Relaxed point defects in Nb2O5 (C2/c)

Each is one defect in a periodic cell, named by the atoms that it adds and removes. Nearby atoms may have rearranged, and its site needn't be the most stable one. Unless it was free, the lattice is the bulk crystal's, which may come from another functional.

One interstitial Ru atom (Nb20O50Ru, charge +2), loosely relaxed in r2SCAN:
71
Lattice="6.3972 -7.3395 0.0292 -7.8236 -2.4465 5.3641 -4.9709 -7.3395 -5.4226" pbc="T T T"
Nb -0.743 -13.539 -4.128
Nb -3.577 -11.054 -4.068
O -5.366 -6.891 -4.096
Nb -3.571 -6.164 -4.065
O -1.745 -15.043 -3.404
O -1.751 -10.165 -3.355
O 2.116 -11.95 -2.883
O -4.282 -9.531 -2.895
O -7.101 -10.08 -2.528
O -0.734 -7.619 -2.49
O -0.679 -12.616 -2.431
O -3.229 -11.882 -1.993
O 3.144 -9.407 -1.981
O -3.252 -6.99 -2.016
Nb -4.317 -13.393 -1.389
O -6.085 -12.668 -1.367
Nb -1.433 -10.957 -1.375
Nb 2.161 -10.948 -1.356
Nb -7.843 -8.586 -1.395
Nb -4.184 -8.578 -1.356
O -5.981 -7.764 -1.38
O 0.335 -10.264 -1.334
Nb -1.466 -6.111 -1.307
Nb 2.072 -6.058 -1.309
O 0.308 -5.331 -1.34
O -2.403 -14.231 -0.713
O -8.879 -11.856 -0.72
O -2.445 -9.424 -0.665
O -2.516 -4.554 -0.677
O 3.918 -6.956 -0.648
Ru -6.877 -6.123 -0.613
O -5.056 -5.246 -0.302
O -4.897 -14.953 -0.202
O -5 -10.066 -0.204
O 1.395 -7.624 -0.176
O 1.411 -2.726 -0.169
O -7.859 -14.366 0.208
O -7.846 -9.479 0.178
O -1.465 -7.071 0.232
O -1.481 -2.159 0.219
O -1.418 -11.88 0.323
O -3.984 -12.584 0.726
O -10.368 -10.152 0.67
O -3.981 -7.709 0.731
O 2.426 -5.259 0.721
O -3.996 -2.838 0.687
O -6.791 -11.766 1.332
Nb -8.58 -11.045 1.336
O -6.846 -6.911 1.301
O -0.386 -4.449 1.348
Nb -5.035 -10.993 1.362
O -0.376 -9.331 1.397
Nb -2.158 -8.616 1.416
Nb 1.403 -8.616 1.357
Nb -4.992 -6.194 1.386
Nb -8.733 -6.114 1.438
Nb -2.172 -3.731 1.353
O -3.187 -10.159 2.033
O -9.61 -7.716 2.023
O -3.216 -5.262 1.999
O -5.728 -9.488 2.507
O 0.692 -7.057 2.522
O -5.735 -4.622 2.484
O -2.166 -7.618 2.939
O -8.551 -5.2 2.98
O -4.705 -6.972 3.391
O -4.673 -2.078 3.393
Nb -5.704 -3.632 4.019
Nb -2.865 -10.953 4.085
O -1.088 -10.231 4.085
Nb -2.895 -6.068 4.07

One interstitial Ru atom (Nb20O50Ru, charge +4, atomic moments summing to 1.9 μB), loosely relaxed in r2SCAN:
71
Lattice="6.3972 -7.3395 0.0292 -7.8236 -2.4465 5.3641 -4.9709 -7.3395 -5.4226" pbc="T T T"
Nb -3.54 -11.005 -4.103
O -5.328 -6.881 -4.071
Nb -0.772 -13.537 -3.996
Nb -3.519 -6.374 -3.935
O -1.754 -15.072 -3.371
O -1.713 -10.145 -3.402
O 2.03 -11.856 -3.001
O -4.234 -9.477 -2.935
O -0.726 -12.516 -2.491
O -7.104 -10.11 -2.525
O -0.742 -7.602 -2.517
O -3.217 -11.851 -2.084
O 3.148 -9.408 -1.958
O -3.274 -6.933 -2.017
Nb -4.059 -13.438 -1.496
Nb -7.801 -8.6 -1.391
Nb -4.269 -8.562 -1.355
O -6.049 -7.815 -1.375
Nb -1.383 -6.021 -1.361
O -6.002 -12.763 -1.299
Nb -1.412 -10.943 -1.335
Nb 2.161 -10.942 -1.293
O 0.379 -10.239 -1.315
Nb 2.148 -6.067 -1.275
O 0.379 -5.303 -1.309
O -8.828 -11.877 -0.755
O -2.501 -14.353 -0.699
O -2.449 -9.405 -0.722
O 3.964 -6.965 -0.668
O -2.449 -4.521 -0.717
O -4.973 -5.213 -0.285
O -4.989 -10.087 -0.234
O 1.441 -7.625 -0.178
O 1.449 -2.735 -0.236
O -5.072 -14.963 -0.143
O -7.786 -14.36 0.222
O -1.599 -11.966 0.176
O -7.81 -9.544 0.173
O -1.408 -7.021 0.183
O -1.398 -2.163 0.235
Ru -6.055 -13.482 0.581
O -10.344 -10.206 0.622
O -3.938 -2.844 0.649
O -4.178 -12.641 0.724
O -3.945 -7.716 0.676
O 2.494 -5.241 0.7
O -6.716 -11.838 1.339
Nb -8.557 -11.035 1.33
O -0.358 -9.369 1.316
Nb 1.423 -8.659 1.331
Nb -2.075 -8.506 1.317
O -6.792 -6.893 1.309
Nb -8.552 -6.175 1.342
Nb -5.001 -6.174 1.263
Nb -2.101 -3.723 1.332
Nb -4.843 -10.799 1.432
O -0.335 -4.453 1.375
O -3.131 -10.124 1.996
O -9.613 -7.71 1.98
O -3.161 -5.279 1.981
O 0.689 -7.068 2.44
O -5.687 -4.631 2.414
O -5.794 -9.48 2.493
O -2.089 -7.626 2.905
O -8.576 -5.164 2.853
O -4.65 -6.999 3.364
O -4.663 -2.095 3.357
Nb -2.938 -6.041 3.91
Nb -5.698 -3.648 3.942
O -1.058 -10.238 4.047
Nb -2.827 -10.97 4.094

One interstitial Ru atom (Nb20O50Ru), loosely relaxed in r2SCAN:
71
Lattice="6.3972 -7.3395 0.0292 -7.8236 -2.4465 5.3641 -4.9709 -7.3395 -5.4226" pbc="T T T"
Nb -0.654 -13.51 -4.051
Nb -3.583 -11.083 -4.083
O -5.323 -6.922 -4.09
Nb -3.499 -6.081 -4.071
O -1.736 -15.033 -3.392
O -1.736 -10.182 -3.386
O -4.253 -9.533 -2.896
O -0.722 -7.34 -2.868
O 1.974 -11.976 -2.847
O -7.053 -10.07 -2.56
O -0.713 -12.517 -2.497
O -3.218 -11.877 -2.012
O 3.204 -9.439 -1.992
O -3.191 -6.983 -2.042
Nb -7.811 -8.529 -1.474
Nb -4.284 -13.382 -1.357
O -6.053 -12.637 -1.366
Nb -1.414 -10.968 -1.377
Nb 2.095 -10.954 -1.357
O 0.334 -10.16 -1.368
Nb -4.254 -8.509 -1.383
O -6.034 -7.769 -1.366
O 0.351 -5.344 -1.368
Nb -1.459 -6.05 -1.324
Nb 2.131 -6.043 -1.315
O -8.838 -11.919 -0.715
O -2.434 -9.419 -0.723
O -2.452 -4.534 -0.664
O -2.536 -14.362 -0.58
O 3.94 -6.963 -0.65
O -5.071 -14.883 -0.208
O -4.942 -10.042 -0.202
O 1.422 -7.604 -0.178
O -4.938 -5.124 -0.218
O 1.404 -2.765 -0.191
O -7.556 -9.749 0.006
O -1.368 -7.095 0.144
O -7.812 -14.401 0.161
O -1.333 -11.872 0.213
O -1.408 -2.133 0.239
O -10.367 -10.273 0.569
O -3.894 -7.703 0.647
O -3.905 -12.501 0.662
O 2.452 -5.253 0.701
O -3.941 -2.787 0.677
Ru -8.713 -8.414 0.915
Nb -8.523 -11.24 1.196
Nb -4.977 -11.006 1.343
O -0.352 -9.33 1.338
Nb -2.147 -8.635 1.323
O -6.661 -6.726 1.34
Nb -4.907 -6.123 1.327
O -0.372 -4.483 1.326
Nb -2.144 -3.702 1.337
O -6.729 -11.854 1.408
Nb 1.424 -8.593 1.359
Nb -8.484 -5.937 1.37
O -3.149 -10.156 2.007
O -3.125 -5.241 2.034
O -9.839 -7.358 2.127
O -5.678 -9.504 2.509
O 0.719 -7.053 2.544
O -5.626 -4.613 2.52
O -2.095 -7.614 2.85
O -8.421 -5.155 3.016
O -4.626 -6.993 3.365
O -4.65 -2.09 3.354
O -1.09 -10.179 4.025
Nb -2.823 -6.128 4.011
Nb -5.736 -3.596 4.043
Nb -2.863 -10.962 4.088

One interstitial Ru atom (Nb20O50Ru, charge +1, atomic moments summing to 0.9 μB), loosely relaxed in r2SCAN:
71
Lattice="6.3972 -7.3395 0.0292 -7.8236 -2.4465 5.3641 -4.9709 -7.3395 -5.4226" pbc="T T T"
Nb -0.729 -13.555 -4.139
Nb -3.567 -11.067 -4.062
O -5.341 -6.892 -4.089
Nb -3.568 -6.163 -4.062
O -1.767 -15.055 -3.4
O -1.75 -10.168 -3.357
O 2.12 -11.943 -2.881
O -4.282 -9.533 -2.895
O -7.098 -10.079 -2.525
O -0.733 -7.62 -2.491
O -0.68 -12.623 -2.422
O -3.228 -11.879 -1.998
O 3.142 -9.398 -1.981
O -3.241 -6.989 -2.015
Nb -4.315 -13.398 -1.381
O -6.084 -12.672 -1.364
Nb -1.42 -10.977 -1.383
Nb 2.164 -10.942 -1.355
Nb -7.841 -8.572 -1.409
Nb -4.175 -8.581 -1.357
O -5.974 -7.772 -1.375
O 0.339 -10.256 -1.343
Nb -1.465 -6.111 -1.309
Nb 2.067 -6.059 -1.312
O 0.302 -5.324 -1.339
O -2.405 -14.224 -0.706
O -8.88 -11.857 -0.721
O -2.442 -9.43 -0.664
O 3.896 -6.949 -0.675
O -2.515 -4.553 -0.674
Ru -6.875 -6.122 -0.608
O -5.057 -5.24 -0.304
O -4.909 -14.944 -0.205
O -4.995 -10.065 -0.202
O 1.39 -7.626 -0.176
O 1.408 -2.728 -0.161
O -7.865 -14.373 0.197
O -7.852 -9.473 0.166
O -1.46 -7.067 0.233
O -1.486 -2.159 0.228
O -1.409 -11.877 0.33
O -3.982 -12.583 0.724
O -10.356 -10.158 0.666
O -3.98 -7.705 0.73
O 2.404 -5.27 0.708
O -3.999 -2.84 0.689
O -6.788 -11.761 1.32
Nb -8.584 -11.04 1.327
O -6.85 -6.92 1.315
Nb -5.034 -10.997 1.364
O -0.379 -9.329 1.394
Nb -2.162 -8.619 1.406
Nb 1.406 -8.614 1.364
Nb -5.002 -6.188 1.388
Nb -8.723 -6.111 1.448
O -0.387 -4.45 1.355
Nb -2.17 -3.729 1.353
O -3.183 -10.16 2.035
O -9.601 -7.709 2.027
O -3.219 -5.258 1.997
O -5.734 -9.485 2.498
O 0.683 -7.06 2.527
O -5.74 -4.629 2.491
O -2.167 -7.619 2.93
O -8.559 -5.189 2.988
O -4.708 -6.974 3.387
O -4.675 -2.087 3.392
Nb -5.708 -3.633 4.033
Nb -2.866 -10.937 4.098
O -1.085 -10.219 4.089
Nb -2.894 -6.072 4.064

One interstitial Ru atom (Nb20O50Ru, charge +3, atomic moments summing to 1 μB), loosely relaxed in r2SCAN:
71
Lattice="6.3972 -7.3395 0.0292 -7.8236 -2.4465 5.3641 -4.9709 -7.3395 -5.4226" pbc="T T T"
Nb -3.537 -11.007 -4.089
O -5.335 -6.877 -4.078
Nb -0.777 -13.543 -3.999
Nb -3.55 -6.254 -4.006
O -1.755 -15.079 -3.376
O -1.722 -10.145 -3.391
O 2.05 -11.871 -2.957
O -4.251 -9.495 -2.921
O -0.724 -12.517 -2.494
O -7.101 -10.099 -2.529
O -0.713 -7.6 -2.515
O -3.215 -11.854 -2.07
O -3.247 -6.955 -2.043
O 3.143 -9.413 -1.948
Nb -4.086 -13.451 -1.499
Nb -7.801 -8.585 -1.387
Nb -4.251 -8.519 -1.377
O -6.046 -7.809 -1.379
Nb -1.407 -6.049 -1.357
O -5.992 -12.718 -1.339
Nb -1.421 -10.949 -1.337
Nb 2.156 -10.937 -1.276
O 0.37 -10.244 -1.291
Nb 2.145 -6.05 -1.292
O 0.367 -5.323 -1.315
O -2.466 -14.328 -0.718
O -8.83 -11.878 -0.747
O -2.458 -9.413 -0.716
O 3.958 -6.963 -0.667
O -2.455 -4.53 -0.707
O -4.987 -15.022 -0.287
O -4.976 -5.21 -0.257
O -4.982 -10.076 -0.23
O 1.446 -7.631 -0.185
O 1.441 -2.728 -0.216
O -7.764 -14.381 0.225
O -1.581 -11.958 0.187
O -7.811 -9.53 0.172
O -1.429 -7.045 0.178
O -1.41 -2.166 0.221
Ru -6.019 -13.538 0.559
O -10.352 -10.182 0.649
O -4.152 -12.672 0.735
O -3.952 -7.712 0.677
O 2.495 -5.239 0.701
O -3.941 -2.843 0.669
Nb -8.565 -11.031 1.329
O -0.37 -9.361 1.327
Nb 1.415 -8.65 1.327
Nb -2.111 -8.551 1.331
O -6.777 -6.894 1.326
Nb -8.539 -6.171 1.342
Nb -4.988 -6.166 1.294
Nb -2.101 -3.724 1.338
O -6.742 -11.854 1.364
Nb -4.909 -10.85 1.396
O -0.335 -4.456 1.37
O -3.164 -10.142 1.992
O -9.607 -7.696 1.968
O -3.159 -5.272 1.991
O 0.696 -7.05 2.408
O -5.77 -9.477 2.491
O -5.685 -4.624 2.451
O -2.109 -7.622 2.896
O -8.568 -5.164 2.855
O -4.647 -6.989 3.378
O -4.666 -2.084 3.364
Nb -2.89 -6.031 3.943
O -1.07 -10.242 4.04
Nb -5.696 -3.629 3.975
Nb -2.845 -10.969 4.08

One interstitial Na atom (NaNb20O50, charge +1), loosely relaxed in r2SCAN:
71
Lattice="6.3972 -7.3395 0.0292 -7.8236 -2.4465 5.3641 -4.9709 -7.3395 -5.4226" pbc="T T T"
Nb -0.694 -13.466 -4.105
Nb -3.599 -11.076 -4.117
O -5.336 -6.916 -4.109
Nb -3.565 -6.167 -4.091
O -1.729 -15.017 -3.41
O -1.761 -10.147 -3.443
O 2.097 -11.969 -2.907
O -4.278 -9.521 -2.944
O -0.712 -12.506 -2.569
O -7.125 -10.048 -2.569
O -0.721 -7.616 -2.509
O -3.28 -11.872 -2.08
O 3.148 -9.42 -2.022
O -3.246 -6.973 -2.046
Nb -1.521 -10.951 -1.482
Nb -4.28 -13.406 -1.358
O -6.048 -12.648 -1.374
Nb 2.163 -10.966 -1.397
Nb -7.827 -8.529 -1.373
Nb -4.267 -8.524 -1.424
O -6.045 -7.795 -1.39
Nb -1.442 -6.069 -1.372
Nb 2.125 -6.06 -1.38
O 0.341 -5.33 -1.384
O 0.313 -10.336 -1.283
O -2.475 -14.331 -0.722
O -8.837 -11.856 -0.714
O -2.443 -9.399 -0.734
O 3.939 -6.972 -0.712
O -2.484 -4.509 -0.737
O -4.971 -10.08 -0.258
O -4.999 -14.974 -0.238
O 1.411 -7.604 -0.244
O -4.938 -5.197 -0.165
O 1.392 -2.716 -0.194
O -7.808 -14.385 0.136
O -1.567 -11.974 0.065
O -7.812 -9.497 0.17
O -1.463 -7.022 0.174
O -1.476 -2.16 0.15
O -10.344 -10.149 0.645
O -3.958 -7.754 0.643
O -3.99 -12.61 0.665
O 2.437 -5.255 0.666
O -4.037 -2.796 0.678
Na 0.147 -11.093 0.888
O -6.755 -11.779 1.342
Nb -8.528 -11.047 1.317
Nb -4.973 -11.028 1.293
Nb -2.148 -8.574 1.339
O -6.762 -6.831 1.29
Nb -4.923 -6.253 1.341
Nb -8.579 -6.18 1.285
O -0.413 -4.44 1.296
Nb -2.186 -3.693 1.321
O -0.334 -9.167 1.401
Nb 1.504 -8.462 1.351
O -9.588 -7.704 1.949
O -3.155 -10.144 1.962
O -3.168 -5.254 1.991
O -5.687 -9.483 2.441
O 0.696 -7.001 2.499
O -5.643 -4.693 2.591
O -8.537 -5.138 2.785
O -2.154 -7.584 2.863
O -4.644 -6.984 3.365
O -4.658 -2.076 3.369
Nb -2.853 -10.954 4.013
O -1.064 -10.242 4.014
Nb -2.847 -6.04 4.031
Nb -5.665 -3.601 4.067

One interstitial Na atom (NaNb20O50, charge -1), loosely relaxed in r2SCAN:
71
Lattice="6.3972 -7.3395 0.0292 -7.8236 -2.4465 5.3641 -4.9709 -7.3395 -5.4226" pbc="T T T"
Nb -3.602 -11.036 -4.073
Nb -3.52 -6.13 -4.079
Nb -0.687 -13.483 -4.012
O -5.311 -6.865 -4.05
O -1.763 -15.035 -3.409
O -1.796 -10.19 -3.396
O 2.164 -11.921 -2.912
O -4.302 -9.522 -2.905
O -7.11 -10.046 -2.592
O -0.773 -7.629 -2.609
O -0.703 -12.496 -2.475
O -3.253 -11.862 -2.032
O 3.205 -9.408 -1.998
O -3.238 -6.958 -2.041
Nb -7.86 -8.488 -1.469
O 0.368 -5.42 -1.451
Nb -4.269 -13.407 -1.404
O -6.061 -12.681 -1.387
Nb -1.442 -10.923 -1.383
Nb 2.137 -10.939 -1.364
O 0.353 -10.217 -1.367
Nb -4.278 -8.512 -1.37
O -6.076 -7.791 -1.364
Nb -1.477 -6.097 -1.355
Nb 2.192 -6.017 -1.22
O -8.909 -11.904 -0.756
O -2.469 -14.3 -0.72
O -2.477 -9.381 -0.709
O -2.447 -4.511 -0.716
O 3.968 -6.957 -0.615
O -4.946 -5.146 -0.256
O -4.981 -14.946 -0.232
O -5.004 -10.003 -0.163
O 1.406 -7.614 -0.19
O 1.385 -2.737 -0.203
O -7.894 -9.591 0.02
O -7.83 -14.381 0.181
O -1.47 -11.854 0.188
O -1.417 -7.054 0.184
O -1.407 -2.152 0.191
O -3.974 -12.569 0.644
O -10.382 -10.159 0.606
O -3.944 -2.802 0.642
O -3.959 -7.68 0.661
O 2.46 -5.248 0.725
Nb -8.614 -11.143 1.234
O -6.779 -6.692 1.21
O -6.782 -11.718 1.321
O -0.38 -9.335 1.33
Nb -2.164 -8.61 1.33
Nb 1.398 -8.615 1.331
Nb -4.95 -6.101 1.299
Nb -8.615 -6.015 1.287
O -0.382 -4.482 1.325
Nb -2.152 -3.714 1.312
Nb -4.984 -11.023 1.366
Na -7.273 -8.619 1.741
O -9.514 -7.689 1.924
O -3.143 -10.146 1.999
O -3.18 -5.235 1.997
O 0.688 -7.061 2.489
O -5.707 -4.586 2.46
O -5.585 -9.517 2.586
O -2.153 -7.609 2.874
O -8.522 -5.147 2.879
O -4.672 -6.951 3.344
O -4.692 -2.082 3.322
O -1.081 -10.211 4.043
Nb -2.852 -6.097 4.031
Nb -5.707 -3.614 4
Nb -2.858 -10.945 4.059

One interstitial Na atom (NaNb20O50, atomic moments summing to 0.9 μB), loosely relaxed in r2SCAN:
71
Lattice="6.3972 -7.3395 0.0292 -7.8236 -2.4465 5.3641 -4.9709 -7.3395 -5.4226" pbc="T T T"
Nb -3.605 -11.038 -4.072
Nb -3.52 -6.128 -4.084
Nb -0.685 -13.483 -4.015
O -5.311 -6.866 -4.049
O -1.757 -15.028 -3.415
O -1.79 -10.192 -3.4
O 2.165 -11.923 -2.909
O -4.299 -9.52 -2.901
O -7.11 -10.042 -2.593
O -0.773 -7.631 -2.61
O -0.704 -12.495 -2.481
O -3.253 -11.863 -2.029
O 3.196 -9.409 -1.995
O -3.242 -6.958 -2.036
Nb -7.863 -8.488 -1.467
O 0.372 -5.425 -1.45
Nb -4.269 -13.407 -1.408
O -6.059 -12.674 -1.385
Nb -1.44 -10.925 -1.379
Nb 2.137 -10.941 -1.365
O 0.352 -10.215 -1.369
Nb -4.279 -8.507 -1.372
O -6.077 -7.79 -1.364
Nb -1.476 -6.095 -1.352
Nb 2.196 -6.018 -1.22
O -8.899 -11.902 -0.759
O -2.469 -14.297 -0.728
O -2.476 -9.385 -0.716
O -2.444 -4.513 -0.721
O 3.973 -6.958 -0.619
O -4.949 -5.146 -0.254
O -4.982 -14.947 -0.234
O -5.006 -10.003 -0.163
O 1.409 -7.615 -0.186
O 1.389 -2.734 -0.196
O -7.9 -9.586 0.018
O -7.831 -14.382 0.174
O -1.467 -11.857 0.187
O -1.421 -7.055 0.182
O -1.407 -2.154 0.19
O -10.384 -10.158 0.613
O -3.948 -2.802 0.646
O -3.978 -12.572 0.651
O -3.966 -7.679 0.667
O 2.451 -5.246 0.729
Nb -8.618 -11.146 1.239
O -6.779 -6.698 1.217
O -6.782 -11.718 1.32
O -0.382 -9.334 1.324
Nb -2.167 -8.61 1.332
Nb 1.397 -8.616 1.331
Nb -4.951 -6.097 1.302
Nb -8.615 -6.017 1.289
O -0.383 -4.481 1.323
Nb -2.154 -3.709 1.315
Nb -4.983 -11.022 1.36
Na -7.265 -8.63 1.739
O -9.51 -7.689 1.918
O -3.141 -10.148 1.993
O -3.176 -5.235 1.994
O 0.687 -7.06 2.489
O -5.706 -4.585 2.463
O -5.579 -9.519 2.591
O -2.153 -7.609 2.871
O -8.524 -5.148 2.878
O -4.694 -2.082 3.325
O -4.674 -6.951 3.352
O -1.081 -10.21 4.042
Nb -2.849 -6.094 4.029
Nb -5.708 -3.613 4.002
Nb -2.857 -10.948 4.06

One interstitial C atom (CNb20O50, charge +2), loosely relaxed in r2SCAN:
71
Lattice="6.3972 -7.3395 0.0292 -7.8236 -2.4465 5.3641 -4.9709 -7.3395 -5.4226" pbc="T T T"
Nb -3.602 -11.068 -4.156
Nb -0.691 -13.432 -4.053
O -5.325 -6.888 -4.084
Nb -3.55 -6.181 -4.055
O -1.791 -10.123 -3.498
O -1.758 -15.026 -3.418
O -4.297 -9.506 -2.962
O 2.121 -11.944 -2.89
O -0.706 -12.467 -2.52
O -7.097 -10.038 -2.503
O -0.71 -7.665 -2.496
O -3.306 -11.892 -2.052
O 3.161 -9.435 -2.001
O -3.233 -6.966 -2.032
Nb -1.619 -10.836 -1.577
Nb -4.318 -8.498 -1.451
Nb -4.29 -13.453 -1.4
O -6.041 -12.682 -1.363
Nb -7.838 -8.497 -1.361
O -6.088 -7.739 -1.391
Nb 2.178 -6.088 -1.361
Nb 2.319 -11.052 -1.329
Nb -1.369 -6.146 -1.347
O 0.375 -5.376 -1.331
O 0.394 -10.438 -0.911
O -2.565 -9.357 -0.758
O -2.424 -14.24 -0.727
O -8.838 -11.855 -0.727
O 3.941 -6.981 -0.678
O -2.411 -4.55 -0.698
O 1.387 -2.737 -0.256
O -4.937 -14.932 -0.175
O -5.016 -10.037 -0.232
O 1.436 -7.659 -0.205
O -4.877 -5.258 -0.212
C -0.475 -10.578 0.144
O -7.825 -14.39 0.153
O -7.829 -9.47 0.193
O -1.36 -7.117 0.202
O -1.436 -2.171 0.182
O -1.083 -11.754 0.296
O -3.866 -12.536 0.613
O -10.357 -10.151 0.636
O -3.974 -7.718 0.707
O 2.438 -5.261 0.695
O -3.937 -2.818 0.723
O -0.425 -9.625 1.084
Nb -8.497 -11.033 1.273
Nb -4.967 -11.029 1.288
Nb -2.314 -8.523 1.336
O -6.78 -6.878 1.297
Nb -8.582 -6.167 1.312
O -0.389 -4.467 1.328
O -6.75 -11.81 1.353
Nb 1.532 -8.541 1.365
Nb -5.03 -6.12 1.368
Nb -2.155 -3.7 1.401
O -3.178 -10.153 1.979
O -9.53 -7.685 1.994
O -3.145 -5.261 2.024
O -5.686 -9.516 2.468
O 0.587 -7.175 2.498
O -5.671 -4.579 2.476
O -8.533 -5.149 2.823
O -2.121 -7.645 2.899
O -4.646 -6.979 3.368
O -4.663 -2.067 3.392
Nb -2.851 -10.974 4.046
O -1.07 -10.206 4.009
Nb -2.863 -6.047 4.036
Nb -5.701 -3.592 4.038

One interstitial C atom (CNb20O50, charge +4), loosely relaxed in r2SCAN:
71
Lattice="6.3972 -7.3395 0.0292 -7.8236 -2.4465 5.3641 -4.9709 -7.3395 -5.4226" pbc="T T T"
O 1.131 -13.839 -4.391
Nb -3.624 -10.952 -4.052
Nb -0.988 -13.511 -4.005
Nb -3.195 -6.288 -3.649
O -1.751 -10.15 -3.376
O -1.764 -15.077 -3.337
O 2.173 -11.975 -2.894
O -4.283 -9.461 -2.91
O -0.695 -12.507 -2.535
O -7.127 -10.099 -2.504
O -0.804 -7.578 -2.508
O -3.246 -11.882 -2.062
O 3.171 -9.446 -1.986
O -3.299 -7.007 -1.926
Nb -4.213 -13.366 -1.402
O -6.059 -12.702 -1.359
Nb -1.392 -10.876 -1.4
O -6.092 -7.809 -1.403
Nb 2.206 -6.101 -1.384
Nb 2.152 -11.027 -1.331
O 0.376 -10.221 -1.341
Nb -7.879 -8.579 -1.339
O 0.443 -5.298 -1.261
Nb -4.384 -8.657 -1.237
Nb -1.274 -6.045 -1.206
O -8.836 -11.908 -0.682
O -2.465 -9.432 -0.702
O 3.957 -6.961 -0.671
O -2.421 -4.538 -0.703
O -2.604 -14.409 -0.643
O -5.309 -15.002 -0.154
O -5.027 -10.166 -0.209
O -4.988 -5.198 -0.233
O 1.402 -2.701 -0.197
O 1.449 -7.587 -0.141
O -7.548 -14.5 0.024
O -1.436 -11.963 0.127
C -6.505 -15.211 0.203
O -7.829 -9.549 0.199
O -1.378 -2.071 0.224
O -1.375 -7.077 0.267
O -10.382 -10.146 0.612
O -3.995 -12.666 0.684
O -3.964 -7.735 0.668
O 2.501 -5.186 0.71
O -3.944 -2.811 0.661
Nb -8.506 -11.074 1.343
O -0.391 -9.4 1.315
Nb 1.348 -8.643 1.343
O -6.786 -6.947 1.266
Nb -5.038 -6.195 1.295
Nb -8.49 -6.035 1.251
O -0.378 -4.435 1.334
Nb -2.118 -3.561 1.28
O -6.771 -11.852 1.389
Nb -4.99 -11.138 1.394
Nb -2.165 -8.622 1.369
O -3.136 -5.239 1.926
O -3.213 -10.172 1.997
O -9.483 -7.704 2.002
O -5.736 -9.535 2.466
O -5.67 -4.661 2.477
O 0.69 -7.114 2.562
O -2.124 -7.627 2.884
O -8.522 -5.174 2.852
O -4.612 -6.984 3.346
O -4.667 -2.12 3.368
Nb -2.87 -5.862 3.73
Nb -2.864 -10.959 3.996
O -1.091 -10.222 3.969
Nb -5.732 -3.639 3.997

One interstitial C atom (CNb20O50), loosely relaxed in r2SCAN:
71
Lattice="6.3972 -7.3395 0.0292 -7.8236 -2.4465 5.3641 -4.9709 -7.3395 -5.4226" pbc="T T T"
Nb -0.831 -13.473 -4.177
Nb -3.567 -11.026 -4.051
O -4.952 -7.376 -4.136
Nb -3.45 -6.12 -4.006
O -1.715 -10.154 -3.392
O -1.898 -15.003 -3.324
O 2.131 -11.993 -2.845
O -4.22 -9.564 -2.831
O -0.669 -12.579 -2.535
O -7.116 -10.045 -2.525
O -0.68 -7.59 -2.483
O -3.218 -11.909 -2.03
O 3.161 -9.371 -1.979
O -3.194 -6.969 -1.984
Nb 2.057 -6.016 -1.46
Nb -1.394 -11.038 -1.394
O 0.367 -10.247 -1.364
Nb -7.822 -8.489 -1.355
O -6.013 -7.79 -1.412
Nb -4.232 -13.436 -1.345
O -6.025 -12.686 -1.326
Nb 2.164 -10.915 -1.341
Nb -4.235 -8.523 -1.324
Nb -1.438 -6.035 -1.323
O 0.293 -5.239 -1.33
O 3.74 -6.879 -0.826
O -2.466 -14.312 -0.651
O -8.814 -11.909 -0.72
O -2.401 -9.448 -0.7
O -2.405 -4.428 -0.683
O -4.98 -14.968 -0.166
O -4.944 -10.07 -0.204
O 1.35 -7.571 -0.212
O -4.926 -5.12 -0.184
O 1.421 -2.664 -0.137
O -7.741 -14.495 0.129
O -1.414 -11.946 0.203
O -7.75 -9.505 0.151
O -1.416 -7.007 0.219
O -1.289 -1.826 0.492
O -10.207 -10.123 0.633
O -3.899 -2.745 0.647
O -3.934 -12.587 0.722
O -3.944 -7.683 0.663
O 2.394 -5.266 0.693
C -1.095 -0.529 0.737
O -6.745 -11.807 1.309
Nb -4.999 -11.053 1.337
Nb -8.538 -11.03 1.35
Nb -2.101 -8.592 1.303
Nb 1.431 -8.522 1.332
O -6.754 -6.852 1.327
Nb -4.983 -6.136 1.331
O -0.39 -4.366 1.325
O -0.345 -9.326 1.353
Nb -8.536 -6.065 1.395
Nb -2.198 -3.699 1.378
O -3.176 -10.101 2.006
O -9.519 -7.686 1.981
O -3.131 -5.24 2.031
O -5.78 -9.469 2.389
O 0.61 -7.059 2.544
O -5.639 -4.609 2.503
O -2.149 -7.606 2.852
O -8.539 -5.136 2.958
O -4.674 -6.952 3.355
O -4.639 -2.08 3.398
O -0.999 -10.174 3.929
Nb -2.823 -10.736 3.966
Nb -2.814 -6.077 4.042
Nb -5.637 -3.597 4.04
